Relaxed structures from a DFT study of a Si dangling bond (backed by three Si, a centre of the Pb family) near the interface of Si4O5N2 on Si(001)

They can include metastable forms and reference structures, such as a clean host or a free molecule. Learned potentials proposed many of the starting structures, and made any amorphous part.

A reaction's end (H7N22O54Si154, charge -1), relaxed in r2SCAN:
237
Lattice="11.5491 0 0 0 11.5491 0 -0.5436 -0.5228 28.8671" pbc="T T T"
O 10.91 7.277 0.16
O 0.395 11.341 0.303
O 3.305 11.315 0.333
Si 10.3 11.411 0.503
Si 2.193 3.551 0.638
Si 9.298 3.836 0.556
O 5.145 6.018 0.589
Si 4.949 11.244 0.629
Si 4.57 7.529 0.653
Si 5.186 3.276 0.81
Si 9.467 7.438 0.998
Si 2.271 7.58 1.013
Si 1.845 11.343 1.123
Si 9.564 1.785 1.808
O 5.554 8.061 1.841
Si 5.468 5.223 2.03
Si 1.794 5.516 2.016
Si 9.554 9.569 1.959
Si 5.488 1.454 2.127
Si 1.839 1.823 2.226
Si 9.379 5.505 2.22
Si 5.536 9.653 2.288
Si 1.819 9.414 2.379
Si 7.586 1.714 3.259
Si 11.356 1.852 3.408
Si 11.404 5.548 3.422
Si 7.39 5.591 3.411
Si 7.62 9.641 3.389
Si 3.65 5.551 3.501
Si 11.339 9.445 3.513
Si 3.7 1.716 3.623
Si 3.691 9.556 3.739
Si 7.501 3.64 4.733
Si 7.502 7.596 4.702
Si 7.587 -0.074 4.815
Si 11.358 7.488 4.81
Si 11.366 11.44 4.78
Si 3.704 3.676 4.91
Si 11.382 3.695 4.857
Si 3.702 7.502 4.871
Si 3.646 11.441 5.047
Si 9.412 7.521 6.136
Si 1.752 3.672 6.232
Si 5.649 3.662 6.213
Si 9.42 3.691 6.163
Si 1.74 7.523 6.184
Si 5.645 7.545 6.183
Si 1.673 11.427 6.25
Si 5.663 11.418 6.219
Si 9.482 11.434 6.192
Si 9.427 5.619 7.542
Si 1.717 9.466 7.531
Si 5.625 9.473 7.549
Si 9.452 9.469 7.511
Si 1.732 1.772 7.61
Si 5.634 1.758 7.594
Si 9.463 1.784 7.572
Si 1.755 5.616 7.573
Si 5.656 5.616 7.551
Si 3.687 1.745 8.921
Si 7.545 1.752 8.946
Si 3.705 5.623 8.914
Si 7.541 5.621 8.949
Si 11.368 5.618 8.923
Si 3.657 9.489 8.868
Si 7.544 9.481 8.912
Si 11.37 9.475 8.902
Si 11.376 1.77 8.959
Si 3.672 7.589 10.249
Si -0.157 -0.171 10.312
Si 3.672 -0.175 10.284
Si 7.534 -0.167 10.323
Si -0.159 3.686 10.297
Si 3.694 3.669 10.262
Si 7.532 3.675 10.28
Si -0.152 7.573 10.267
Si 7.539 7.572 10.282
Si 1.785 3.649 11.645
Si 9.452 3.636 11.618
Si 5.606 3.677 11.632
Si 5.588 7.65 11.613
Si 9.483 7.591 11.614
Si 1.781 -0.176 11.694
Si 5.575 -0.164 11.667
Si 9.473 -0.164 11.68
Si 1.768 7.555 11.658
Si 9.497 5.608 12.841
Si 5.535 5.684 12.854
Si 5.573 1.756 13.027
Si 1.778 5.583 12.966
Si 1.771 1.747 13.075
Si 9.462 1.752 13.054
Si 1.829 9.457 13.089
Si 5.625 9.515 13.111
Si 9.478 9.473 13.056
Si 7.524 5.76 14.03
Si -0.192 5.449 14.247
Si 3.702 5.645 14.337
Si -0.166 1.705 14.446
Si 7.5 1.702 14.377
Si -0.134 9.422 14.398
Si 3.695 1.8 14.468
Si 3.734 9.468 14.55
Si 7.587 9.596 14.481
Si 7.362 3.844 15.272
Si -0.106 7.372 15.535
Si 7.534 7.531 15.577
Si -0.155 -0.241 15.816
Si -0.218 3.628 15.825
Si 3.633 3.787 15.804
Si 3.785 -0.1 15.864
Si 3.751 7.464 15.878
Si 7.658 -0.07 16.016
Si 9.123 3.876 16.713
Si 5.672 4.397 16.815
Si 9.492 7.095 16.767
Si 5.793 6.765 16.949
Si 1.701 6.891 16.947
Si 1.77 0.204 17.028
H 1.705 1.7 16.968
Si 1.713 4.382 17.122
Si 5.679 -0.105 17.335
N 9.3 5.44 17.399
Si 9.694 -0.042 17.467
O 8.414 2.747 17.715
O 1.394 7.868 18.237
O 5.359 10.063 18.228
O 6.122 3.861 18.326
N 5.916 1.206 18.412
H 3.754 2.195 18.392
N 9.739 7.652 18.405
O 10.25 1.103 18.533
O 6.286 6.967 18.503
O 9.45 10.24 18.451
Si 7.027 2.511 18.559
O 1.877 3.8 18.642
Si 9.676 6.025 18.943
Si 1.859 -0.004 19.368
Si 9.362 8.952 19.422
O 11.111 5.493 19.465
N 3.564 -0.052 19.602
Si 4.418 1.535 19.573
O 3.413 8.715 19.611
Si 4.42 10.008 19.585
Si 1.809 8.419 19.699
Si 7.117 7.083 19.891
Si 10.859 1.331 20.042
N 1.023 1.511 19.958
N 7.779 8.682 20.026
N 1.169 10.03 20.041
O 7.569 2.327 20.065
Si 1.874 3.085 20.12
N 8.462 5.943 20.122
N 3.376 2.609 20.732
O 1.328 7.153 20.692
O 7.571 -0.287 20.833
Si 0.411 5.756 20.829
O 10.36 9.038 20.752
O 10.582 0.009 20.929
O 10.158 2.518 20.906
H 6.117 6.856 20.934
O 5.402 9.75 20.852
O 1.246 4.349 21.045
Si 7.005 9.776 21.084
Si 7.039 1.228 21.157
N 5.374 1.324 21.165
Si -0.116 10.212 21.168
Si 8.989 5.662 21.726
Si 3.921 1.608 22.023
N 10.71 5.926 22.032
H 3.074 0.409 22.093
Si 9.22 2.677 22.245
O 8.619 4.175 22.224
O 7.954 1.677 22.434
O 8.066 6.692 22.57
O 7.314 9.282 22.618
O 0.524 10.357 22.668
Si 7.213 7.83 23.319
O 5.624 7.443 23.373
O 4.008 2.001 23.63
O 10.131 2.453 23.561
H 1.283 4.802 23.683
Si 10.937 6.179 23.715
O 10.773 7.76 24.088
Si 0.995 10.893 24.148
H 7.061 4.39 24.329
N 0.842 5.474 24.298
O 3.214 8.103 24.344
O 2.496 -0.066 24.371
O 9.639 5.54 24.471
O 0.029 0.552 24.609
Si 4.694 7.523 24.691
Si 3.591 1.031 24.882
Si 10.468 1.674 24.923
N 7.819 7.754 24.926
N 0.867 9.495 25.133
N 7.098 4.957 25.166
Si 8.371 6.094 25.313
O 4.895 0.236 25.435
O 4.588 6.037 25.378
Si 10.896 8.766 25.354
O 9.778 9.923 25.448
Si 2.182 8.51 25.548
O 9.199 0.934 25.617
N 5.367 8.624 25.83
Si 1.338 5.552 25.947
O 11.003 2.784 25.963
Si 7.049 8.836 26.04
N 7.265 10.556 26.035
O 3.039 1.952 26.106
Si 5.723 5.151 26.161
O 1.801 7.078 26.217
Si 8.89 11.027 26.249
O 2.465 4.47 26.383
Si 5.92 -0.084 26.656
O 10.875 7.924 26.734
O 2.944 9.377 26.671
N 5.09 3.679 26.788
N 8.859 6.161 26.942
Si 3.396 3.282 26.988
N -0.005 5.257 26.995
Si 4.442 9.104 27.178
O 6.478 1.3 27.298
Si -0.403 3.615 27.33
O 6.284 6.035 27.418
Si 10.451 6.511 27.418
O 7.442 8.384 27.561
O 9.216 11.018 27.845
Si 6.07 2.756 27.917
Si 7.617 6.797 27.946
N 5.097 10.535 27.892
O 0.709 2.831 28.194
O 4.371 7.89 28.228
O 9.88 3.592 28.304
O 7.423 3.444 28.478
H 1.207 7.303 28.526
N 3.183 2.979 28.711

A reaction's end (H7N22O54Si154, charge -1), relaxed in r2SCAN:
237
Lattice="11.5491 0 0 0 11.5491 0 -0.5436 -0.5228 28.8671" pbc="T T T"
O 10.917 7.292 0.161
O 0.406 11.344 0.281
O 3.311 11.317 0.313
Si 10.312 11.415 0.498
Si 9.301 3.837 0.565
O 5.154 6.019 0.582
Si 4.576 7.53 0.645
Si 4.952 11.252 0.626
Si 2.201 3.554 0.651
Si 5.199 3.28 0.824
Si 9.474 7.446 1.009
Si 2.279 7.579 1.013
Si 1.853 11.345 1.112
Si 9.567 1.782 1.805
O 5.574 8.072 1.813
Si 5.477 5.232 2.031
Si 1.8 5.516 2.017
Si 9.561 9.577 1.96
Si 5.493 1.454 2.129
Si 1.844 1.82 2.223
Si 9.384 5.508 2.223
Si 5.547 9.658 2.28
Si 1.825 9.417 2.372
Si 7.592 1.713 3.257
Si 11.362 1.848 3.403
Si 11.411 5.547 3.418
Si 7.395 5.595 3.411
Si 7.626 9.643 3.387
Si 3.656 5.551 3.501
Si 11.348 9.445 3.51
Si 3.703 1.717 3.624
Si 3.699 9.555 3.729
Si 7.5 3.64 4.731
Si 7.51 7.598 4.702
Si 7.594 -0.075 4.815
Si 11.367 7.483 4.803
Si 11.376 11.438 4.778
Si 3.705 3.676 4.912
Si 11.385 3.691 4.852
Si 3.706 7.504 4.871
Si 3.654 11.436 5.045
Si 9.425 7.514 6.128
Si 1.751 3.672 6.233
Si 5.65 3.663 6.215
Si 9.422 3.687 6.157
Si 1.743 7.523 6.183
Si 5.651 7.545 6.181
Si 1.68 11.422 6.25
Si 5.668 11.415 6.22
Si 9.491 11.431 6.186
Si 5.654 5.616 7.55
Si 9.433 5.615 7.535
Si 1.72 9.461 7.532
Si 5.631 9.469 7.549
Si 9.47 9.46 7.491
Si 1.734 1.769 7.608
Si 5.632 1.757 7.591
Si 9.464 1.78 7.564
Si 1.75 5.617 7.572
Si 3.687 1.741 8.921
Si 7.547 1.745 8.937
Si 3.703 5.622 8.913
Si 7.546 5.619 8.941
Si 11.365 5.618 8.927
Si 3.658 9.48 8.869
Si 7.571 9.474 8.884
Si 11.37 9.471 8.906
Si 11.373 1.767 8.956
Si -0.164 -0.17 10.315
Si 3.671 -0.184 10.282
Si -0.162 3.683 10.297
Si 3.694 3.665 10.26
Si 7.534 3.67 10.269
Si -0.161 7.571 10.279
Si 3.665 7.582 10.258
Si 7.553 7.577 10.263
Si 7.553 11.36 10.296
Si 5.599 -0.205 11.626
Si 1.781 3.65 11.639
Si 9.447 3.642 11.619
Si 5.61 3.675 11.618
Si 9.472 7.602 11.629
Si 5.602 7.659 11.583
Si 1.776 -0.183 11.689
Si 9.467 -0.155 11.685
Si 1.757 7.537 11.668
Si 9.488 5.612 12.849
Si 5.564 5.7 12.818
Si 5.609 1.712 12.951
Si 1.758 5.564 12.985
Si 1.764 1.747 13.06
Si 9.46 1.762 13.065
Si 1.806 9.448 13.078
Si 5.609 9.504 13.108
Si 9.44 9.495 13.075
Si 7.515 5.785 14.045
Si -0.211 5.441 14.269
Si 3.743 5.656 14.278
Si 3.748 1.712 14.357
Si 7.487 1.722 14.377
Si -0.158 9.427 14.395
Si -0.167 1.718 14.461
Si 3.7 9.417 14.537
Si 7.545 9.623 14.518
Si 7.3 3.866 15.267
Si -0.175 7.376 15.528
Si 3.945 3.701 15.552
Si 7.495 7.551 15.594
Si -0.187 -0.233 15.818
Si 3.74 -0.135 15.821
Si 11.189 3.625 15.856
Si 3.7 7.421 15.897
Si 7.62 -0.019 16.057
H 2.446 4.028 16.176
Si 9.011 3.859 16.738
Si 5.692 4.47 16.834
Si 9.443 7.092 16.776
Si 1.606 6.934 16.94
Si 1.75 0.204 17.02
H 1.736 1.702 17.03
Si 5.762 6.802 16.958
Si 1.328 4.552 17.229
Si 5.581 -0.048 17.317
N 9.236 5.43 17.414
Si 9.672 -0.036 17.476
O 8.288 2.748 17.786
O 1.337 7.967 18.205
O 5.359 10.117 18.24
N 5.646 1.342 18.44
O 6.045 3.954 18.388
N 9.744 7.631 18.425
O 10.228 1.12 18.543
O 1.928 3.761 18.55
O 6.253 6.997 18.524
O 9.465 10.241 18.473
Si 6.897 2.591 18.621
Si 9.661 6.002 18.944
Si 1.832 -0.027 19.358
Si 9.371 8.941 19.427
O 11.09 5.429 19.472
N 3.546 -0.089 19.632
O 3.395 8.684 19.595
Si 4.413 9.952 19.573
Si 1.78 8.416 19.683
Si 4.527 1.334 19.791
Si 7.114 7.072 19.896
Si 10.85 1.339 20.04
N 1.028 1.514 19.955
Si 1.901 3.065 20.027
N 7.785 8.672 20.031
O 7.405 2.314 20.125
N 8.456 5.925 20.134
N 1.167 10.028 20.067
N 3.468 2.549 20.559
O 1.322 7.118 20.645
O 7.542 -0.296 20.831
Si 0.419 5.718 20.815
O 10.358 9.043 20.769
O 5.395 9.715 20.84
O 10.587 0.02 20.934
O 10.128 2.521 20.897
O 1.31 4.318 20.983
H 6.126 6.848 20.952
Si 7.001 9.749 21.086
Si -0.122 10.217 21.189
Si 7.032 1.191 21.252
N 5.349 1.18 21.351
Si 8.996 5.653 21.735
N 10.732 5.884 22.033
H 2.866 0.562 22.085
Si 3.859 1.639 22.07
O 8.611 4.165 22.241
Si 9.239 2.68 22.268
O 7.982 1.662 22.474
O 8.09 6.702 22.57
O 7.308 9.28 22.622
O 0.521 10.381 22.681
Si 7.222 7.824 23.329
O 5.636 7.431 23.372
O 3.937 2.064 23.645
O 10.174 2.45 23.558
H 1.241 4.731 23.731
Si 10.951 6.172 23.721
O 10.795 7.756 24.072
Si 1.004 10.9 24.166
H 7.072 4.39 24.335
N 0.856 5.471 24.304
O 3.224 8.099 24.336
O 2.515 -0.061 24.363
O 9.643 5.543 24.466
O 0.059 0.569 24.637
Si 4.703 7.52 24.692
Si 3.58 1.049 24.911
Si 10.485 1.681 24.942
N 7.831 7.756 24.929
N 0.875 9.494 25.129
N 7.105 4.961 25.168
Si 8.38 6.094 25.325
Si 10.902 8.765 25.344
O 4.914 0.279 25.412
O 4.596 6.035 25.377
O 9.787 9.927 25.425
Si 2.193 8.511 25.543
O 9.206 0.933 25.599
N 5.374 8.629 25.821
O 11 2.802 25.971
Si 1.347 5.555 25.96
Si 7.055 8.839 26.042
N 7.271 10.561 26.021
O 3.028 1.957 26.131
Si 5.73 5.151 26.169
O 1.806 7.084 26.209
Si 8.898 11.026 26.242
O 2.476 4.474 26.386
Si 5.928 -0.074 26.65
O 10.877 7.923 26.719
O 2.956 9.392 26.65
N 5.096 3.678 26.789
N 8.867 6.164 26.947
Si 3.402 3.292 27.013
N 0.003 5.264 27.003
Si 4.449 9.109 27.174
O 6.489 1.306 27.29
Si -0.392 3.623 27.348
O 6.294 6.043 27.415
Si 10.458 6.517 27.426
O 7.449 8.389 27.559
O 9.23 11.015 27.831
Si 6.079 2.758 27.927
N 5.099 10.545 27.876
Si 7.625 6.802 27.957
O 0.732 2.839 28.188
O 4.363 7.885 28.206
O 9.892 3.597 28.317
O 7.438 3.449 28.463
H 1.217 7.301 28.523
N 3.195 2.986 28.723

A reaction's end (H7N22O54Si154, charge -1), relaxed in r2SCAN:
237
Lattice="11.5491 0 0 0 11.5491 0 -0.5436 -0.5228 28.8671" pbc="T T T"
O 10.912 7.29 0.159
O 3.306 11.323 0.32
O 0.397 11.351 0.294
Si 10.302 11.417 0.498
Si 9.301 3.842 0.563
O 5.149 6.024 0.587
Si 4.574 7.535 0.647
Si 4.949 11.252 0.621
Si 2.198 3.558 0.65
Si 5.195 3.282 0.82
Si 9.469 7.448 1.001
Si 2.274 7.587 1.01
Si 1.847 11.351 1.116
Si 9.563 1.788 1.808
O 5.558 8.071 1.832
Si 5.472 5.234 2.032
Si 1.795 5.524 2.018
Si 9.554 9.578 1.96
Si 5.488 1.456 2.13
Si 1.84 1.826 2.227
Si 9.38 5.514 2.223
Si 5.537 9.662 2.282
Si 1.819 9.422 2.373
Si 7.585 1.718 3.261
Si 11.356 1.855 3.408
Si 7.391 5.6 3.413
Si 11.405 5.555 3.424
Si 7.618 9.649 3.389
Si 3.65 5.558 3.502
Si 11.341 9.452 3.512
Si 3.698 1.721 3.626
Si 3.69 9.564 3.733
Si 7.498 3.646 4.734
Si 7.499 7.605 4.704
Si 7.584 -0.069 4.818
Si 11.357 7.495 4.81
Si 11.365 11.445 4.782
Si 3.7 3.682 4.911
Si 11.38 3.699 4.856
Si 3.698 7.511 4.869
Si 3.643 11.444 5.048
Si 9.41 7.527 6.136
Si 9.479 -0.109 6.193
Si 1.747 3.678 6.235
Si 5.643 3.668 6.214
Si 9.418 3.695 6.161
Si 1.737 7.53 6.186
Si 5.638 7.553 6.181
Si 5.658 11.423 6.221
Si 1.67 11.432 6.253
Si 5.646 5.624 7.548
Si 9.424 5.623 7.539
Si 1.711 9.471 7.536
Si 9.446 9.474 7.51
Si 1.726 1.777 7.614
Si 5.626 1.764 7.594
Si 9.457 1.789 7.573
Si 1.747 5.623 7.576
Si 5.617 9.478 7.551
Si 3.681 1.749 8.926
Si 7.537 1.757 8.944
Si 3.698 5.629 8.918
Si 7.534 5.625 8.939
Si 11.36 5.626 8.928
Si 3.651 9.492 8.875
Si 7.539 9.485 8.908
Si 11.36 9.483 8.905
Si 11.368 1.776 8.963
Si -0.168 -0.165 10.317
Si 3.661 -0.172 10.291
Si 7.524 -0.163 10.319
Si -0.169 3.692 10.301
Si 3.685 3.674 10.267
Si 7.522 3.684 10.272
Si -0.167 7.584 10.273
Si 3.662 7.592 10.258
Si 7.534 7.573 10.272
Si 9.435 3.642 11.613
Si 5.602 3.681 11.632
Si 9.464 7.602 11.62
Si 5.591 7.656 11.606
Si 1.768 -0.173 11.7
Si 5.57 -0.161 11.665
Si 9.455 -0.157 11.677
Si 1.774 3.648 11.651
Si 1.75 7.565 11.664
Si 9.485 5.612 12.839
Si 5.538 5.693 12.85
Si 5.558 1.757 13.024
Si 9.452 1.759 13.048
Si 1.753 5.588 12.965
Si 1.753 1.748 13.085
Si 1.811 9.462 13.102
Si 5.617 9.517 13.107
Si 9.457 9.488 13.063
Si 7.521 5.766 14.044
Si -0.216 5.43 14.257
Si 3.691 5.677 14.312
Si 7.487 1.714 14.374
Si -0.16 9.428 14.408
Si -0.188 1.681 14.455
Si 3.68 1.795 14.471
Si 3.734 9.476 14.548
Si 7.567 9.617 14.502
Si 7.345 3.847 15.288
Si -0.118 7.366 15.523
Si 7.535 7.544 15.59
Si 3.606 3.812 15.748
Si -0.134 -0.245 15.843
Si -0.25 3.588 15.836
Si 3.713 -0.102 15.869
Si 3.737 7.479 15.877
Si 7.642 -0.031 16.048
Si 9.089 3.855 16.75
Si 5.631 4.429 16.79
Si 9.497 7.083 16.774
Si 5.785 6.785 16.946
Si 1.686 6.876 16.928
Si 1.745 0.281 17.006
Si 1.684 4.376 17.067
Si 5.611 -0.077 17.315
N 9.296 5.427 17.414
Si 9.707 -0.047 17.474
H 3.168 1.94 17.698
O 8.336 2.765 17.797
H 3.782 2.363 17.889
O 1.364 7.81 18.246
O 5.374 10.068 18.206
O 6.032 3.896 18.331
N 9.77 7.632 18.418
O 10.237 1.108 18.55
N 5.764 1.261 18.477
O 6.287 6.961 18.508
O 9.467 10.232 18.464
Si 6.938 2.571 18.618
O 1.894 3.79 18.591
Si 9.701 6.005 18.95
Si 1.843 -0.043 19.29
Si 9.389 8.938 19.424
O 11.126 5.441 19.476
Si 4.421 9.935 19.541
N 3.565 -0.104 19.59
O 3.413 8.658 19.574
Si 1.801 8.379 19.686
Si 4.548 1.316 19.77
Si 7.137 7.064 19.885
Si 10.873 1.324 20.045
N 1.042 1.497 19.971
Si 1.908 3.046 20.038
N 7.799 8.665 20.019
N 1.187 9.996 20.046
O 7.421 2.35 20.143
N 8.481 5.923 20.127
N 3.486 2.533 20.562
O 1.349 7.109 20.697
O 7.563 -0.297 20.822
Si 0.447 5.703 20.826
O 10.371 9.029 20.767
O 5.407 9.71 20.811
O 10.605 -0.001 20.93
O 10.14 2.503 20.901
H 6.145 6.838 20.938
O 1.321 4.297 21.015
Si 7.01 9.75 21.065
Si 7.045 1.191 21.24
Si -0.094 10.198 21.17
N 5.365 1.162 21.343
Si 9.01 5.644 21.73
N 10.742 5.873 22.035
H 2.895 0.53 22.081
Si 3.875 1.62 22.056
O 8.62 4.159 22.238
Si 9.244 2.671 22.262
O 7.99 1.651 22.474
O 8.097 6.689 22.571
O 7.309 9.272 22.604
O 0.543 10.363 22.672
Si 7.226 7.819 23.313
O 5.638 7.426 23.369
O 3.943 2.053 23.637
O 10.172 2.454 23.563
H 1.276 4.76 23.717
Si 10.955 6.165 23.717
O 10.794 7.75 24.075
Si 1.009 10.892 24.153
H 7.073 4.39 24.332
N 0.858 5.467 24.308
O 3.224 8.095 24.338
O 2.517 -0.067 24.371
O 9.651 5.538 24.473
O 0.055 0.556 24.624
Si 4.705 7.517 24.686
Si 3.582 1.047 24.901
Si 10.49 1.674 24.934
N 7.83 7.755 24.921
N 0.877 9.491 25.13
N 7.108 4.958 25.168
Si 8.382 6.094 25.316
Si 10.905 8.761 25.342
O 4.915 0.279 25.416
O 4.597 6.034 25.377
O 9.787 9.921 25.433
Si 2.193 8.507 25.544
O 9.212 0.931 25.604
N 5.375 8.627 25.819
O 11.01 2.787 25.974
Si 1.347 5.553 25.96
Si 7.057 8.838 26.032
N 7.271 10.561 26.021
O 3.033 1.956 26.127
Si 5.732 5.15 26.165
O 1.81 7.081 26.219
Si 8.899 11.024 26.24
O 2.476 4.475 26.394
Si 5.93 -0.073 26.648
O 10.88 7.921 26.722
O 2.956 9.383 26.657
N 5.097 3.678 26.791
N 8.865 6.164 26.943
Si 3.402 3.289 27.008
N 0.002 5.261 27.004
Si 4.452 9.107 27.171
O 6.491 1.304 27.298
Si -0.395 3.62 27.342
O 6.291 6.039 27.416
Si 10.456 6.516 27.421
O 7.449 8.389 27.552
O 9.223 11.016 27.834
Si 6.078 2.758 27.924
Si 7.623 6.803 27.947
N 5.099 10.545 27.877
O 0.721 2.836 28.199
O 4.377 7.893 28.218
O 9.886 3.597 28.311
O 7.431 3.451 28.476
H 1.21 7.307 28.522
N 3.19 2.986 28.724

A reaction's end (H7N22O54Si154, charge -1), relaxed in HSE06:
237
Lattice="11.5491 0 0 0 11.5491 0 -0.5436 -0.5228 28.8671" pbc="T T T"
O 10.915 7.28 0.158
O 3.299 11.319 0.338
O 0.39 11.352 0.321
Si 10.298 11.417 0.522
Si 9.302 3.83 0.569
O 5.147 6.03 0.609
Si 4.94 11.25 0.629
Si 2.198 3.564 0.659
Si 4.572 7.54 0.673
Si 5.179 3.29 0.827
Si 9.475 7.445 1
Si 2.274 7.583 1.04
Si 1.843 11.351 1.134
Si 9.567 1.788 1.829
O 5.558 8.077 1.851
Si 5.465 5.237 2.048
Si 1.8 5.52 2.042
Si 9.558 9.573 1.972
Si 5.481 1.461 2.134
Si 1.844 1.83 2.238
Si 9.382 5.511 2.224
Si 5.534 9.666 2.297
Si 1.817 9.424 2.392
Si 7.582 1.718 3.268
Si 11.36 1.86 3.422
Si 7.393 5.597 3.421
Si 11.403 5.554 3.435
Si 7.619 9.649 3.397
Si 3.651 5.559 3.522
Si 11.339 9.453 3.528
Si 3.7 1.723 3.638
Si 3.69 9.566 3.748
Si 7.498 3.645 4.742
Si 7.5 7.604 4.709
Si 7.585 -0.068 4.824
Si 11.357 7.493 4.82
Si 11.367 11.448 4.79
Si 3.702 3.683 4.925
Si 11.38 3.701 4.87
Si 3.7 7.513 4.884
Si 3.643 11.448 5.06
Si 9.408 7.529 6.141
Si 9.481 -0.105 6.197
Si 1.748 3.681 6.245
Si 5.646 3.669 6.224
Si 9.415 3.697 6.171
Si 1.737 7.531 6.195
Si 5.643 7.553 6.191
Si 5.66 11.424 6.227
Si 1.669 11.434 6.261
Si 9.421 5.628 7.546
Si 1.711 9.473 7.541
Si 9.45 9.477 7.509
Si 1.726 1.778 7.62
Si 5.627 1.763 7.601
Si 9.456 1.791 7.579
Si 1.749 5.626 7.586
Si 5.649 5.624 7.559
Si 5.619 9.479 7.557
Si 3.681 1.751 8.929
Si 7.537 1.759 8.95
Si 3.701 5.631 8.925
Si 11.357 5.631 8.931
Si 3.65 9.491 8.878
Si 7.545 9.491 8.906
Si 11.36 9.479 8.908
Si 11.367 1.778 8.967
Si 7.536 5.631 8.951
Si -0.173 -0.168 10.315
Si 3.66 -0.171 10.29
Si 7.523 -0.163 10.32
Si -0.167 3.698 10.3
Si 3.688 3.675 10.27
Si 7.521 3.684 10.278
Si -0.158 7.582 10.281
Si 3.664 7.594 10.265
Si 7.533 7.588 10.274
Si 9.44 3.647 11.614
Si 1.775 3.663 11.646
Si 5.603 3.702 11.635
Si 9.465 7.605 11.616
Si 5.592 7.66 11.61
Si 1.763 -0.18 11.693
Si 5.568 -0.159 11.668
Si 9.454 -0.154 11.681
Si 1.759 7.534 11.678
Si 9.485 5.618 12.835
Si 5.502 5.709 12.857
Si 5.563 1.767 13.009
Si 1.818 5.57 13.006
Si 1.752 1.751 13.054
Si 9.445 1.764 13.053
Si 1.811 9.45 13.085
Si 5.605 9.521 13.115
Si 9.441 9.488 13.063
Si 7.505 5.772 14.013
Si -0.199 5.438 14.224
Si -0.181 1.706 14.436
Si 7.479 1.739 14.376
Si 3.679 1.801 14.421
Si 3.737 5.507 14.393
Si -0.162 9.406 14.38
Si 3.71 9.436 14.548
Si 7.553 9.617 14.509
Si 7.315 3.876 15.283
Si -0.128 7.356 15.516
Si 7.519 7.53 15.573
Si -0.197 -0.257 15.79
Si 3.726 -0.1 15.807
Si -0.265 3.628 15.813
Si 3.735 7.414 15.825
Si 7.618 -0.011 16.04
Si 3.635 3.49 16.098
Si 9.073 3.862 16.722
Si 5.637 4.44 16.834
Si 9.479 7.072 16.757
Si 5.77 6.783 16.938
Si 1.691 6.875 16.903
Si 1.725 0.204 16.994
H 1.555 1.69 16.951
Si 1.67 4.393 17.07
H 3.61 2.385 17.209
Si 5.58 -0.026 17.302
N 9.297 5.423 17.412
Si 9.677 -0.039 17.461
O 8.341 2.736 17.746
O 1.401 7.84 18.215
O 5.369 10.128 18.207
N 5.714 1.334 18.439
O 6.131 3.966 18.376
N 9.753 7.636 18.396
O 9.458 10.234 18.444
O 10.251 1.097 18.534
O 6.294 6.996 18.492
Si 6.954 2.591 18.598
O 1.826 3.788 18.599
Si 9.696 6.015 18.941
Si 1.85 -0.028 19.333
Si 9.383 8.941 19.404
O 11.119 5.464 19.482
Si 4.431 9.967 19.542
N 3.567 -0.075 19.592
O 3.424 8.691 19.568
Si 4.542 1.36 19.747
Si 1.82 8.383 19.667
Si 7.138 7.075 19.87
Si 10.873 1.313 20.032
N 1.045 1.494 19.954
Si 1.894 3.062 20.035
N 7.803 8.675 20.019
N 1.199 10.004 20.031
O 7.468 2.302 20.099
N 8.484 5.942 20.125
N 3.471 2.549 20.549
O 1.36 7.118 20.672
O 10.386 9.029 20.732
O 7.561 -0.301 20.849
Si 0.446 5.72 20.823
O 5.41 9.729 20.809
O 10.617 -0.011 20.914
O 10.155 2.481 20.909
H 6.144 6.85 20.924
O 1.314 4.311 21.021
Si 7.01 9.747 21.072
Si 7.051 1.196 21.223
Si -0.086 10.191 21.156
N 5.37 1.208 21.306
Si 9.015 5.658 21.724
Si 3.881 1.629 22.038
N 10.745 5.902 22.035
H 2.914 0.528 22.062
O 8.65 4.163 22.215
Si 9.249 2.67 22.26
O 7.977 1.674 22.462
O 8.083 6.68 22.572
O 7.295 9.257 22.605
O 0.551 10.354 22.656
Si 7.212 7.808 23.315
O 5.626 7.42 23.375
O 3.954 2.044 23.621
O 10.153 2.439 23.574
H 1.286 4.793 23.701
Si 10.948 6.174 23.721
O 10.783 7.753 24.092
Si 1.007 10.885 24.142
H 7.076 4.38 24.348
N 0.845 5.467 24.31
O 3.224 8.081 24.348
O 2.505 -0.052 24.354
O 9.64 5.544 24.463
O 0.039 0.537 24.607
Si 4.704 7.51 24.698
Si 3.584 1.048 24.89
Si 10.483 1.657 24.94
N 7.814 7.752 24.922
N 0.88 9.485 25.121
N 7.11 4.955 25.177
Si 8.378 6.098 25.314
O 4.904 0.265 25.414
O 4.608 6.03 25.388
Si 10.908 8.758 25.359
Si 2.191 8.494 25.547
O 9.783 9.906 25.473
O 9.214 0.913 25.62
N 5.367 8.622 25.832
O 11.014 2.761 25.984
Si 1.339 5.544 25.959
Si 7.048 8.835 26.039
N 7.264 10.556 26.038
O 3.047 1.964 26.112
Si 5.74 5.148 26.177
O 1.806 7.069 26.219
Si 8.894 11.015 26.268
O 2.471 4.469 26.388
Si 5.913 -0.082 26.652
O 10.901 7.913 26.732
O 2.949 9.366 26.663
N 5.098 3.681 26.802
N 8.871 6.174 26.937
Si 3.403 3.292 27.006
N -0.006 5.247 26.999
Si 4.443 9.099 27.184
O 6.459 1.298 27.301
Si -0.404 3.607 27.345
O 6.304 6.03 27.429
Si 10.461 6.51 27.422
O 7.446 8.384 27.553
Si 6.065 2.751 27.936
Si 7.633 6.803 27.946
N 5.084 10.54 27.884
O 9.213 11.016 27.861
O 0.706 2.844 28.222
O 4.367 7.897 28.242
O 9.868 3.582 28.3
O 7.421 3.419 28.502
H 1.216 7.286 28.548
N 3.182 2.992 28.72
